Relaxed structures from a DFT study of gaseous BHMe2; name: dimethylborane

They can include metastable forms and fragments. An ion may have rearranged or come apart. Learned potentials proposed many of the starting structures.

The cation of BHMe2 (1 B, 2 C and 7 H atoms, charge +1, doublet), relaxed in ωB97X-D3(BJ):
10
pbc="F F F"
B 0.351 -0.148 -0.211
H 1.095 -0.108 -1.204
C 0.326 -0.934 1.066
H 1.275 -0.783 1.601
H 0.281 -2.007 0.828
H -0.503 -0.684 1.735
C -0.56 1.026 -0.917
H -1.492 0.435 -0.922
H -0.445 1.747 -0.09
H -0.328 1.456 -1.886
